Relaxed structures from a DFT study of an adlayer of CH3C on Si/Ti-terminated Ti5Si3(0001)

They can include metastable forms and reference structures, such as a clean host or a free molecule. Learned potentials proposed many of the starting structures, and made any amorphous part.

A slab (C12H18Si36Ti54, net moment 1.1 μB), relaxed in rev-vdW-DF2 with the first 48 atoms held:
120
Lattice="12.894 0 0 -6.447 11.1665 0 0 0 25" pbc="T T F"
Si 6.447 0.807 6
Si 2.525 1.458 6
Si 10.369 1.458 6
Ti 0 1.858 6
Ti 4.838 2.793 6
Ti 8.056 2.793 6
Si 0 4.529 6
Si 3.922 5.18 6
Si 8.972 5.18 6
Ti 6.447 5.58 6
Ti -1.609 6.515 6
Ti 1.609 6.515 6
Si 6.447 8.251 6
Si -2.525 8.902 6
Si 2.525 8.902 6
Ti 0 9.303 6
Ti -4.838 10.237 6
Ti 4.838 10.237 6
Ti 4.298 0 7.276
Ti 8.596 0 7.276
Ti -2.149 3.722 7.276
Ti 2.149 3.722 7.276
Ti -4.298 7.444 7.276
Ti 4.298 7.444 7.276
Ti 1.609 0.929 8.552
Ti 11.285 0.929 8.552
Ti 6.447 1.864 8.552
Si 3.922 2.264 8.552
Si 8.972 2.264 8.552
Si 0 2.915 8.552
Ti 4.838 4.651 8.552
Ti 8.056 4.651 8.552
Ti 0 5.586 8.552
Si -2.525 5.987 8.552
Si 2.525 5.987 8.552
Si 6.447 6.637 8.552
Ti -1.609 8.373 8.552
Ti 1.609 8.373 8.552
Ti 6.447 9.308 8.552
Si -3.922 9.709 8.552
Si 3.922 9.709 8.552
Si 0 10.36 8.552
Ti 4.298 0 9.829
Ti 8.596 0 9.829
Ti -2.149 3.722 9.829
Ti 2.149 3.722 9.829
Ti -4.298 7.444 9.829
Ti 4.298 7.444 9.829
Si 6.444 0.855 11.021
Ti 4.851 2.864 10.988
Ti 8.038 2.851 10.983
Si 0.006 4.571 11.01
Ti -1.602 6.574 11.022
Ti 1.592 6.575 10.997
Ti -4.862 10.289 11.029
Ti 4.832 10.297 11.034
Ti 0.004 1.805 11.052
Si 3.841 5.217 11.14
Si 9.054 5.189 11.114
Ti 6.449 5.529 11.089
Si 6.43 8.267 11.069
Si 2.574 8.943 11.13
Ti -0.004 9.305 11.076
Si 2.614 1.475 11.241
Si 10.291 1.507 11.181
Si -2.59 8.95 11.192
Ti 8.445 7.321 12.454
Ti 4.426 7.42 12.522
Ti 8.356 0.053 12.602
Ti -1.793 3.721 12.649
Ti 1.852 3.707 12.607
Ti 4.56 0.036 12.708
Ti 6.328 9.789 13.345
Ti 6.478 2.38 13.439
Si 3.874 2.381 13.465
Si 9.069 2.372 13.47
Ti 4.774 4.681 13.524
Ti 8.134 4.694 13.546
Si 2.586 5.945 13.479
Si -2.549 6.002 13.511
Ti 0.017 5.997 13.498
Ti 1.719 8.199 13.514
Si -4.162 9.428 13.513
Si 3.787 9.649 13.537
Ti 11.016 0.796 13.627
Si 0.087 2.281 13.621
Ti -1.88 8.389 13.714
Si 0.044 9.894 13.655
Ti 2 0.651 13.793
Si 6.453 6.55 13.757
C 6.518 0.481 14.092
C 0.021 4.048 14.105
C -2.875 10.4 14.396
C 0.005 0.608 14.553
C 6.485 4.661 14.681
C 0.006 8.22 14.664
C 6.678 1.028 15.496
H 6.774 2.157 15.514
C 0.058 4.546 15.535
H 4.453 4.645 15.598
H 0.134 5.674 15.598
H 11.004 0.661 15.748
H 2.549 0.569 15.841
H -1.92 8.174 15.8
C -3.18 10.843 15.803
C 12.141 0.569 15.869
C 5.572 4.657 15.874
C -0.783 8.239 15.95
H 7.62 0.695 15.965
H 0.956 4.205 16.079
H -0.851 4.293 16.105
H 5.835 0.81 16.167
H 4.144 0.069 16.337
H -3.669 10.076 16.428
H 5.816 10.78 16.403
H 5.684 3.76 16.504
H 5.673 5.555 16.506
H -0.496 1.394 16.555
H -0.579 7.365 16.587
H -0.638 9.152 16.552

A slab (C12H18Si36Ti54, net moment 1.1 μB), relaxed in rev-vdW-DF2 with the first 48 atoms held:
120
Lattice="12.894 0 0 -6.447 11.1665 0 0 0 25" pbc="T T F"
Si 6.447 0.807 6
Si 2.525 1.458 6
Si 10.369 1.458 6
Ti 0 1.858 6
Ti 4.838 2.793 6
Ti 8.056 2.793 6
Si 0 4.529 6
Si 3.922 5.18 6
Si 8.972 5.18 6
Ti 6.447 5.58 6
Ti -1.609 6.515 6
Ti 1.609 6.515 6
Si 6.447 8.251 6
Si -2.525 8.902 6
Si 2.525 8.902 6
Ti 0 9.303 6
Ti -4.838 10.237 6
Ti 4.838 10.237 6
Ti 4.298 0 7.276
Ti 8.596 0 7.276
Ti -2.149 3.722 7.276
Ti 2.149 3.722 7.276
Ti -4.298 7.444 7.276
Ti 4.298 7.444 7.276
Ti 1.609 0.929 8.552
Ti 11.285 0.929 8.552
Ti 6.447 1.864 8.552
Si 3.922 2.264 8.552
Si 8.972 2.264 8.552
Si 0 2.915 8.552
Ti 4.838 4.651 8.552
Ti 8.056 4.651 8.552
Ti 0 5.586 8.552
Si -2.525 5.987 8.552
Si 2.525 5.987 8.552
Si 6.447 6.637 8.552
Ti -1.609 8.373 8.552
Ti 1.609 8.373 8.552
Ti 6.447 9.308 8.552
Si -3.922 9.709 8.552
Si 3.922 9.709 8.552
Si 0 10.36 8.552
Ti 4.298 0 9.829
Ti 8.596 0 9.829
Ti -2.149 3.722 9.829
Ti 2.149 3.722 9.829
Ti -4.298 7.444 9.829
Ti 4.298 7.444 9.829
Ti -0.002 1.86 11.048
Ti 4.849 2.85 11.019
Ti 8.049 2.827 11.042
Si 0.005 4.578 11.022
Ti -1.602 6.572 11.023
Ti 1.587 6.578 10.998
Si 6.435 8.291 11.006
Ti -4.865 10.305 10.985
Ti 4.839 10.293 10.995
Si 6.445 0.816 11.086
Si 10.324 1.503 11.125
Si 9.051 5.19 11.136
Ti 6.446 5.545 11.064
Si 2.597 8.932 11.126
Ti -0.001 9.258 11.093
Si 2.582 1.492 11.212
Si 3.843 5.222 11.171
Si -2.608 8.927 11.189
Ti -2.065 11.123 12.538
Ti 2.053 11.161 12.5
Ti 1.906 3.76 12.629
Ti 8.255 7.306 12.553
Ti 4.612 7.429 12.626
Ti -1.827 3.736 12.679
Si -4.062 9.489 13.313
Ti 6.472 2.287 13.401
Ti 11.143 0.79 13.517
Si 3.886 2.242 13.47
Si -2.576 6.082 13.534
Ti 0.015 6.068 13.47
Si 2.604 6.068 13.502
Ti 1.641 8.383 13.506
Si 3.836 9.674 13.491
Ti 6.361 9.722 13.455
Si 9.065 2.21 13.562
Si 0.12 2.36 13.629
Ti 4.6 4.506 13.604
Ti 8.302 4.501 13.576
Si 6.448 6.06 13.692
Ti -1.777 8.513 13.709
Si 0.05 10.294 13.711
Ti 1.931 0.647 13.784
C 0.012 4.126 14.086
C 6.416 7.816 14.127
C -2.907 10.42 14.37
C 0.018 0.699 14.644
C 6.476 4.349 14.577
C 0.034 8.399 14.691
C 0.057 4.634 15.514
C 6.491 8.35 15.541
H 10.915 0.854 15.63
H 0.135 5.764 15.569
H 6.561 9.48 15.567
H 4.551 4.308 15.723
H 2.598 0.642 15.809
H -1.901 8.334 15.79
C -3.107 10.939 15.756
C 12.035 0.801 15.874
C 5.687 4.243 15.866
C -0.766 8.393 15.961
H 0.956 4.295 16.057
H -0.852 4.389 16.089
H 7.403 8.02 16.068
H 5.6 8.103 16.142
H 4.264 0.224 16.16
H 5.829 3.274 16.372
H -0.682 1.709 16.475
H -3.504 10.2 16.473
H 5.661 11.089 16.535
H 5.911 5.048 16.586
H -0.568 7.506 16.584
H -0.628 9.298 16.576

A slab (C16H24Si36Ti54, net moment 1.1 μB), relaxed in rev-vdW-DF2 with the first 48 atoms held:
130
Lattice="12.894 0 0 -6.447 11.1665 0 0 0 25" pbc="T T F"
Si 6.447 0.807 6
Si 2.525 1.458 6
Si 10.369 1.458 6
Ti 0 1.858 6
Ti 4.838 2.793 6
Ti 8.056 2.793 6
Si 0 4.529 6
Si 3.922 5.18 6
Si 8.972 5.18 6
Ti 6.447 5.58 6
Ti -1.609 6.515 6
Ti 1.609 6.515 6
Si 6.447 8.251 6
Si -2.525 8.902 6
Si 2.525 8.902 6
Ti 0 9.303 6
Ti -4.838 10.237 6
Ti 4.838 10.237 6
Ti 4.298 0 7.276
Ti 8.596 0 7.276
Ti -2.149 3.722 7.276
Ti 2.149 3.722 7.276
Ti -4.298 7.444 7.276
Ti 4.298 7.444 7.276
Ti 1.609 0.929 8.552
Ti 11.285 0.929 8.552
Ti 6.447 1.864 8.552
Si 3.922 2.264 8.552
Si 8.972 2.264 8.552
Si 0 2.915 8.552
Ti 4.838 4.651 8.552
Ti 8.056 4.651 8.552
Ti 0 5.586 8.552
Si -2.525 5.987 8.552
Si 2.525 5.987 8.552
Si 6.447 6.637 8.552
Ti -1.609 8.373 8.552
Ti 1.609 8.373 8.552
Ti 6.447 9.308 8.552
Si -3.922 9.709 8.552
Si 3.922 9.709 8.552
Si 0 10.36 8.552
Ti 4.298 0 9.829
Ti 8.596 0 9.829
Ti -2.149 3.722 9.829
Ti 2.149 3.722 9.829
Ti -4.298 7.444 9.829
Ti 4.298 7.444 9.829
Ti -4.889 10.313 10.947
Si 6.446 0.854 11.015
Ti 4.842 2.863 11.015
Ti 8.042 2.852 10.998
Si -0.012 4.586 10.997
Ti -1.627 6.584 11.031
Ti 1.564 6.602 10.97
Si 6.422 8.295 11.004
Ti -0.002 9.258 11.043
Ti 4.837 10.313 10.989
Ti -0.002 1.837 11.062
Si 9.042 5.2 11.121
Ti 6.444 5.553 11.066
Si 2.618 1.462 11.211
Si 10.296 1.514 11.153
Si 3.839 5.229 11.218
Si 2.606 8.925 11.226
Si -2.608 8.957 11.225
Ti 1.855 3.615 12.535
Ti 8.297 7.352 12.521
Ti 8.351 0.026 12.579
Ti 4.598 0.007 12.725
Ti -1.821 3.748 12.654
Ti 4.542 7.444 12.685
Si 2.38 5.807 13.278
Si -4.051 9.563 13.253
Ti -0.095 6.09 13.424
Ti 6.373 9.784 13.415
Ti 11.117 0.83 13.549
Si 3.885 2.345 13.488
Ti 6.484 2.326 13.46
Si 9.092 2.275 13.463
Si -2.633 6.043 13.545
Si 3.826 9.761 13.459
Ti 8.254 4.528 13.555
Si 0.125 9.778 13.583
Si 0.098 2.363 13.662
Si 6.469 6.133 13.651
Ti 1.98 0.701 13.808
Ti 4.538 4.675 13.776
Ti 1.986 8.108 13.806
Ti -1.925 8.415 13.798
C 6.54 0.384 14.069
C -0.027 4.139 14.084
C 6.47 7.888 14.087
C 3.534 6.664 14.416
C -2.9 10.4 14.416
C 0.023 0.702 14.637
C 6.467 4.477 14.642
C 0.01 8.154 14.608
C 6.689 0.883 15.492
H 6.756 2.012 15.549
C 0.055 4.66 15.504
H 0.106 5.788 15.542
C 6.649 8.42 15.493
H 6.718 9.549 15.515
H 10.949 0.835 15.684
H 2.488 0.593 15.828
C 3.184 7.1 15.81
H 2.491 8.015 15.843
C -3.266 10.845 15.803
C 12.074 0.777 15.897
H 4.591 4.458 15.863
H 7.602 8.089 15.942
H -1.815 8.257 15.898
H 7.636 0.555 15.954
H 0.975 4.333 16.022
C 5.734 4.501 15.966
C -0.671 8.26 15.962
H -0.829 4.396 16.109
H 5.848 0.619 16.151
H 5.821 8.173 16.175
H 4.047 0.044 16.377
H 2.656 6.339 16.41
H 4.053 7.462 16.379
H -3.8 10.09 16.406
H -0.623 1.67 16.515
H -0.432 9.18 16.522
H 5.716 11.05 16.536
H 5.945 3.616 16.588
H 5.92 5.405 16.57
H -0.473 7.394 16.614

A slab (C16H24Si36Ti54, net moment 1.1 μB), relaxed in rev-vdW-DF2 with the first 48 atoms held:
130
Lattice="12.894 0 0 -6.447 11.1665 0 0 0 25" pbc="T T F"
Si 6.447 0.807 6
Si 2.525 1.458 6
Si 10.369 1.458 6
Ti 0 1.858 6
Ti 4.838 2.793 6
Ti 8.056 2.793 6
Si 0 4.529 6
Si 3.922 5.18 6
Si 8.972 5.18 6
Ti 6.447 5.58 6
Ti -1.609 6.515 6
Ti 1.609 6.515 6
Si 6.447 8.251 6
Si -2.525 8.902 6
Si 2.525 8.902 6
Ti 0 9.303 6
Ti -4.838 10.237 6
Ti 4.838 10.237 6
Ti 4.298 0 7.276
Ti 8.596 0 7.276
Ti -2.149 3.722 7.276
Ti 2.149 3.722 7.276
Ti -4.298 7.444 7.276
Ti 4.298 7.444 7.276
Ti 1.609 0.929 8.552
Ti 11.285 0.929 8.552
Ti 6.447 1.864 8.552
Si 3.922 2.264 8.552
Si 8.972 2.264 8.552
Si 0 2.915 8.552
Ti 4.838 4.651 8.552
Ti 8.056 4.651 8.552
Ti 0 5.586 8.552
Si -2.525 5.987 8.552
Si 2.525 5.987 8.552
Si 6.447 6.637 8.552
Ti -1.609 8.373 8.552
Ti 1.609 8.373 8.552
Ti 6.447 9.308 8.552
Si -3.922 9.709 8.552
Si 3.922 9.709 8.552
Si 0 10.36 8.552
Ti 4.298 0 9.829
Ti 8.596 0 9.829
Ti -2.149 3.722 9.829
Ti 2.149 3.722 9.829
Ti -4.298 7.444 9.829
Ti 4.298 7.444 9.829
Si 6.469 0.848 11.016
Ti 0 1.817 11.047
Ti 4.868 2.863 10.959
Ti 8.049 2.869 10.988
Si 0.002 4.566 11.019
Ti -1.598 6.569 11.005
Ti 1.602 6.574 11.013
Si 6.455 8.312 11.001
Ti 0.001 9.275 11.047
Ti -4.826 10.294 11.036
Ti 4.863 10.325 10.97
Ti 6.442 5.561 11.075
Si -2.595 8.92 11.109
Si 2.601 1.498 11.214
Si 10.283 1.489 11.225
Si 3.83 5.19 11.197
Si 9.038 5.234 11.159
Si 2.601 8.936 11.211
Ti 4.591 7.343 12.526
Ti -1.877 11.067 12.515
Ti -1.92 3.764 12.584
Ti 1.861 3.73 12.741
Ti 8.258 7.477 12.655
Ti 1.911 11.154 12.696
Si 4.064 9.543 13.247
Si 4.062 2.12 13.251
Ti 6.541 2.321 13.445
Si 9.069 2.322 13.448
Ti -0.022 6.061 13.449
Ti 8.183 4.543 13.548
Si -2.66 5.982 13.489
Si 2.578 6.072 13.506
Ti 6.55 9.823 13.457
Si -0.138 2.344 13.563
Ti -1.86 8.247 13.554
Si -3.829 9.779 13.58
Si -0.028 9.835 13.597
Si 6.353 6.099 13.667
Ti 10.876 0.666 13.812
Ti 1.898 0.971 13.771
Ti 4.466 4.425 13.766
Ti 1.894 8.392 13.779
C 6.428 0.416 14.078
C -0.087 4.115 14.059
C 6.46 7.874 14.094
C 2.832 2.852 14.419
C 2.861 10.286 14.434
C -0.078 0.727 14.596
C -0.054 8.185 14.6
C 6.397 4.441 14.656
C 6.405 0.945 15.492
H 6.455 2.076 15.523
C -0.118 4.636 15.479
H -0.065 5.767 15.525
C 6.431 8.387 15.519
H 6.505 9.514 15.57
H -2.002 8.294 15.687
H 2.326 1.162 15.801
C 2.685 2.254 15.795
H 2.36 8.571 15.801
C 2.701 9.669 15.804
H 11.016 0.844 15.925
H 4.514 4.565 15.867
C -0.87 8.284 15.875
H 5.484 0.686 16.042
C 12.161 0.836 15.966
H -1.05 4.388 16.016
C 5.657 4.519 15.977
H 7.288 0.644 16.078
H 0.757 4.329 16.073
H 7.302 8.045 16.105
H 5.5 8.133 16.054
H 3.636 2.187 16.35
H 1.947 2.772 16.429
H 3.647 9.614 16.369
H 1.948 10.169 16.433
H -0.5 1.77 16.504
H -0.733 7.42 16.544
H -0.697 9.206 16.457
H 5.817 3.644 16.628
H 5.885 5.427 16.559
H 5.94 11.154 16.634

A slab (C16H24Si36Ti54, net moment 1.1 μB), relaxed in rev-vdW-DF2 with the first 48 atoms held:
130
Lattice="12.894 0 0 -6.447 11.1665 0 0 0 25" pbc="T T F"
Si 6.447 0.807 6
Si 2.525 1.458 6
Si 10.369 1.458 6
Ti 0 1.858 6
Ti 4.838 2.793 6
Ti 8.056 2.793 6
Si 0 4.529 6
Si 3.922 5.18 6
Si 8.972 5.18 6
Ti 6.447 5.58 6
Ti -1.609 6.515 6
Ti 1.609 6.515 6
Si 6.447 8.251 6
Si -2.525 8.902 6
Si 2.525 8.902 6
Ti 0 9.303 6
Ti -4.838 10.237 6
Ti 4.838 10.237 6
Ti 4.298 0 7.276
Ti 8.596 0 7.276
Ti -2.149 3.722 7.276
Ti 2.149 3.722 7.276
Ti -4.298 7.444 7.276
Ti 4.298 7.444 7.276
Ti 1.609 0.929 8.552
Ti 11.285 0.929 8.552
Ti 6.447 1.864 8.552
Si 3.922 2.264 8.552
Si 8.972 2.264 8.552
Si 0 2.915 8.552
Ti 4.838 4.651 8.552
Ti 8.056 4.651 8.552
Ti 0 5.586 8.552
Si -2.525 5.987 8.552
Si 2.525 5.987 8.552
Si 6.447 6.637 8.552
Ti -1.609 8.373 8.552
Ti 1.609 8.373 8.552
Ti 6.447 9.308 8.552
Si -3.922 9.709 8.552
Si 3.922 9.709 8.552
Si 0 10.36 8.552
Ti 4.298 0 9.829
Ti 8.596 0 9.829
Ti -2.149 3.722 9.829
Ti 2.149 3.722 9.829
Ti -4.298 7.444 9.829
Ti 4.298 7.444 9.829
Ti 8.009 2.869 10.947
Si 6.425 0.852 11.005
Ti 0 1.808 11.04
Ti 4.836 2.87 10.99
Si -0.003 4.575 11.015
Ti -1.609 6.582 11.017
Ti 1.593 6.575 11.001
Si 6.434 8.308 10.998
Ti -4.875 10.319 10.975
Ti 4.824 10.307 11.033
Ti 6.445 5.556 11.063
Si 2.595 8.922 11.121
Ti -0.003 9.28 11.06
Si 2.608 1.479 11.233
Si 10.289 1.511 11.226
Si 3.848 5.237 11.153
Si 9.063 5.183 11.215
Si -2.603 8.947 11.211
Ti 8.295 7.335 12.535
Ti 1.861 11.071 12.521
Ti 1.906 3.754 12.578
Ti 4.541 0.005 12.673
Ti -1.847 3.722 12.724
Ti 4.621 7.476 12.654
Si 8.843 2.117 13.257
Si -4.058 9.519 13.279
Ti 6.372 2.348 13.409
Ti 6.358 9.817 13.427
Si 3.826 2.316 13.459
Ti 0.013 6.043 13.46
Si 2.624 5.998 13.481
Si -2.579 6.06 13.475
Si 0.142 2.326 13.58
Ti 4.655 4.559 13.556
Ti 1.829 8.265 13.569
Si 3.828 9.776 13.565
Si 0.011 9.861 13.637
Si 6.536 6.086 13.661
Ti -1.873 8.378 13.742
Ti 2.007 0.648 13.837
Ti 10.976 0.98 13.8
Ti 8.418 4.42 13.809
C 6.476 0.45 14.074
C 0.1 4.101 14.063
C 6.426 7.864 14.085
C 9.992 2.958 14.42
C -2.882 10.361 14.404
C 0.02 0.712 14.613
C 6.459 4.428 14.638
C 0.018 8.215 14.65
C 6.65 0.983 15.48
H 6.7 2.112 15.504
C 0.201 4.602 15.488
C 6.503 8.38 15.507
H 6.563 9.507 15.548
H 0.085 5.727 15.56
H 4.494 4.559 15.691
H 2.012 8.252 15.67
C 9.616 3.403 15.804
H 8.909 4.308 15.827
C -3.215 10.755 15.814
H 2.526 0.492 15.88
H 7.611 0.669 15.926
H 11.082 0.818 15.896
H 1.181 4.389 15.949
C 5.621 4.502 15.9
C 0.883 8.272 15.892
C 12.226 0.819 15.964
H 7.416 8.044 16.03
H -0.6 4.228 16.143
H 5.613 8.12 16.106
H 5.83 0.72 16.166
H 9.089 2.643 16.407
H 10.473 3.784 16.381
H -3.725 9.971 16.401
H -2.341 11.107 16.381
H -0.429 1.738 16.525
H 5.712 3.609 16.539
H 5.818 5.395 16.517
H 0.752 9.19 16.489
H 0.745 7.403 16.555
H 5.972 11.118 16.616

A slab (C16H24Si36Ti54, net moment 1.1 μB), relaxed in rev-vdW-DF2 with the first 48 atoms held:
130
Lattice="12.894 0 0 -6.447 11.1665 0 0 0 25" pbc="T T F"
Si 6.447 0.807 6
Si 2.525 1.458 6
Si 10.369 1.458 6
Ti 0 1.858 6
Ti 4.838 2.793 6
Ti 8.056 2.793 6
Si 0 4.529 6
Si 3.922 5.18 6
Si 8.972 5.18 6
Ti 6.447 5.58 6
Ti -1.609 6.515 6
Ti 1.609 6.515 6
Si 6.447 8.251 6
Si -2.525 8.902 6
Si 2.525 8.902 6
Ti 0 9.303 6
Ti -4.838 10.237 6
Ti 4.838 10.237 6
Ti 4.298 0 7.276
Ti 8.596 0 7.276
Ti -2.149 3.722 7.276
Ti 2.149 3.722 7.276
Ti -4.298 7.444 7.276
Ti 4.298 7.444 7.276
Ti 1.609 0.929 8.552
Ti 11.285 0.929 8.552
Ti 6.447 1.864 8.552
Si 3.922 2.264 8.552
Si 8.972 2.264 8.552
Si 0 2.915 8.552
Ti 4.838 4.651 8.552
Ti 8.056 4.651 8.552
Ti 0 5.586 8.552
Si -2.525 5.987 8.552
Si 2.525 5.987 8.552
Si 6.447 6.637 8.552
Ti -1.609 8.373 8.552
Ti 1.609 8.373 8.552
Ti 6.447 9.308 8.552
Si -3.922 9.709 8.552
Si 3.922 9.709 8.552
Si 0 10.36 8.552
Ti 4.298 0 9.829
Ti 8.596 0 9.829
Ti -2.149 3.722 9.829
Ti 2.149 3.722 9.829
Ti -4.298 7.444 9.829
Ti 4.298 7.444 9.829
Si 6.469 0.849 11.016
Ti 0 1.818 11.047
Ti 4.868 2.864 10.959
Ti 8.049 2.869 10.988
Si 0.002 4.566 11.019
Ti -1.598 6.569 11.005
Ti 1.601 6.575 11.013
Si 6.455 8.313 11.001
Ti 0.002 9.276 11.047
Ti -4.826 10.295 11.036
Ti 4.863 10.326 10.97
Ti 6.442 5.561 11.075
Si -2.595 8.92 11.108
Si 2.602 1.498 11.214
Si 10.282 1.49 11.224
Si 3.83 5.191 11.197
Si 9.038 5.234 11.158
Si 2.601 8.937 11.212
Ti 4.591 7.345 12.526
Ti -1.877 11.069 12.515
Ti -1.92 3.765 12.583
Ti 1.862 3.731 12.74
Ti 8.258 7.479 12.655
Ti 1.912 11.156 12.696
Si 4.065 9.545 13.247
Si 4.062 2.122 13.25
Ti 6.541 2.323 13.445
Si 9.069 2.324 13.449
Ti -0.022 6.063 13.45
Ti 8.183 4.545 13.547
Si -2.66 5.983 13.489
Si 2.578 6.074 13.507
Ti 6.551 9.825 13.457
Si -0.137 2.346 13.562
Ti -1.86 8.248 13.554
Si -3.828 9.78 13.581
Si -0.028 9.838 13.596
Si 6.353 6.101 13.667
Ti 10.878 0.669 13.81
Ti 1.899 0.972 13.772
Ti 4.466 4.427 13.766
Ti 1.895 8.394 13.78
C 6.427 0.418 14.077
C -0.087 4.116 14.058
C 6.461 7.876 14.094
C 2.833 2.854 14.418
C 2.861 10.288 14.433
C -0.077 0.729 14.597
C -0.054 8.188 14.6
C 6.397 4.443 14.656
C 6.398 0.946 15.491
H 6.446 2.078 15.523
C -0.117 4.638 15.478
H -0.066 5.77 15.523
C 6.427 8.39 15.518
H 6.502 9.518 15.568
H -2.005 8.293 15.684
H 2.331 1.164 15.803
C 2.685 2.258 15.796
H 2.363 8.577 15.803
C 2.7 9.675 15.804
H 11.015 0.855 15.922
H 4.514 4.575 15.865
C -0.873 8.288 15.874
H 5.476 0.686 16.038
C 12.16 0.842 15.965
H -1.049 4.391 16.015
C 5.656 4.524 15.976
H 7.279 0.647 16.081
H 0.759 4.333 16.072
H 7.296 8.049 16.108
H 5.494 8.137 16.05
H 3.635 2.196 16.353
H 1.944 2.775 16.426
H 3.645 9.625 16.372
H 1.944 10.176 16.429
H -0.498 1.775 16.502
H -0.733 7.426 16.545
H -0.704 9.212 16.453
H 5.813 3.649 16.628
H 5.887 5.432 16.558
H 5.934 11.16 16.634

A slab (C20H30Si36Ti54, net moment 1.1 μB), relaxed in rev-vdW-DF2 with the first 48 atoms held:
140
Lattice="12.894 0 0 -6.447 11.1665 0 0 0 25" pbc="T T F"
Si 6.447 0.807 6
Si 2.525 1.458 6
Si 10.369 1.458 6
Ti 0 1.858 6
Ti 4.838 2.793 6
Ti 8.056 2.793 6
Si 0 4.529 6
Si 3.922 5.18 6
Si 8.972 5.18 6
Ti 6.447 5.58 6
Ti -1.609 6.515 6
Ti 1.609 6.515 6
Si 6.447 8.251 6
Si -2.525 8.902 6
Si 2.525 8.902 6
Ti 0 9.303 6
Ti -4.838 10.237 6
Ti 4.838 10.237 6
Ti 4.298 0 7.276
Ti 8.596 0 7.276
Ti -2.149 3.722 7.276
Ti 2.149 3.722 7.276
Ti -4.298 7.444 7.276
Ti 4.298 7.444 7.276
Ti 1.609 0.929 8.552
Ti 11.285 0.929 8.552
Ti 6.447 1.864 8.552
Si 3.922 2.264 8.552
Si 8.972 2.264 8.552
Si 0 2.915 8.552
Ti 4.838 4.651 8.552
Ti 8.056 4.651 8.552
Ti 0 5.586 8.552
Si -2.525 5.987 8.552
Si 2.525 5.987 8.552
Si 6.447 6.637 8.552
Ti -1.609 8.373 8.552
Ti 1.609 8.373 8.552
Ti 6.447 9.308 8.552
Si -3.922 9.709 8.552
Si 3.922 9.709 8.552
Si 0 10.36 8.552
Ti 4.298 0 9.829
Ti 8.596 0 9.829
Ti -2.149 3.722 9.829
Ti 2.149 3.722 9.829
Ti -4.298 7.444 9.829
Ti 4.298 7.444 9.829
Ti 1.555 6.6 10.937
Si 6.432 0.86 10.988
Ti 4.833 2.879 10.998
Ti 8.001 2.883 10.95
Si -0.011 4.565 11.022
Ti 6.445 5.551 11.049
Ti -1.614 6.588 11.005
Si 6.421 8.31 10.997
Ti -0.002 9.262 11.049
Ti -4.896 10.332 10.953
Ti 4.834 10.323 11.01
Ti 0.002 1.825 11.069
Si 2.622 1.469 11.24
Si 10.287 1.521 11.217
Si 9.053 5.2 11.201
Si 2.614 8.917 11.195
Si -2.612 8.952 11.209
Si 3.834 5.237 11.251
Ti 8.263 7.377 12.537
Ti 1.856 11.09 12.515
Ti 1.956 3.633 12.618
Ti -1.916 3.761 12.694
Ti 4.575 7.476 12.721
Ti -1.836 11.11 12.678
Si 8.879 2.128 13.233
Si 2.372 5.898 13.227
Si -4.058 9.604 13.248
Si 4.041 2.222 13.368
Ti 6.463 2.366 13.4
Ti -0.108 6.103 13.398
Ti 6.365 9.81 13.425
Si -2.635 6.12 13.489
Si 3.848 9.834 13.492
Si 0.077 2.381 13.598
Si 6.489 6.038 13.6
Si 0.111 9.791 13.622
Ti 10.98 0.994 13.8
Ti 8.438 4.429 13.794
Ti 1.993 8.167 13.798
Ti -1.927 8.44 13.783
Ti 2.053 0.78 13.871
Ti 4.408 4.608 13.882
C 6.53 0.412 14.049
C -0.012 4.164 14.034
C 6.47 7.835 14.056
C 9.988 2.967 14.429
C 3.528 6.688 14.419
C -2.897 10.407 14.425
C 2.797 3.003 14.467
C 0.023 0.752 14.613
C 6.433 4.413 14.595
C 0.008 8.157 14.613
C 0.005 4.746 15.428
H -0.085 5.876 15.427
C 6.663 0.943 15.459
H 6.723 2.074 15.488
C 6.649 8.356 15.466
H 6.697 9.487 15.507
C 9.566 3.38 15.812
H 8.901 4.316 15.832
C 3.16 7.142 15.802
H 2.52 8.098 15.817
C -3.272 10.742 15.844
H 2.375 0.378 15.932
H 7.607 0.621 15.937
H 11.077 0.765 15.892
H 7.61 8.039 15.911
H -1.817 8.226 15.902
C 12.221 0.801 15.966
C 2.713 2.973 15.989
H -0.849 4.428 16.045
C 5.86 4.526 16.002
H 0.936 4.567 15.977
H 4.736 4.666 16.019
C -0.674 8.255 15.968
H 5.817 0.688 16.117
H 5.828 8.092 16.152
H 1.76 2.54 16.347
H 8.987 2.619 16.362
H 10.406 3.7 16.446
H 2.756 3.985 16.434
H 2.575 6.417 16.395
H 4.032 7.463 16.394
H -3.714 9.895 16.399
H -2.433 11.147 16.432
H 3.529 2.393 16.454
H -0.45 9.18 16.527
H -0.471 1.713 16.556
H 6.023 3.627 16.62
H 6.229 5.404 16.561
H -0.459 7.396 16.625
H 5.99 11.09 16.597
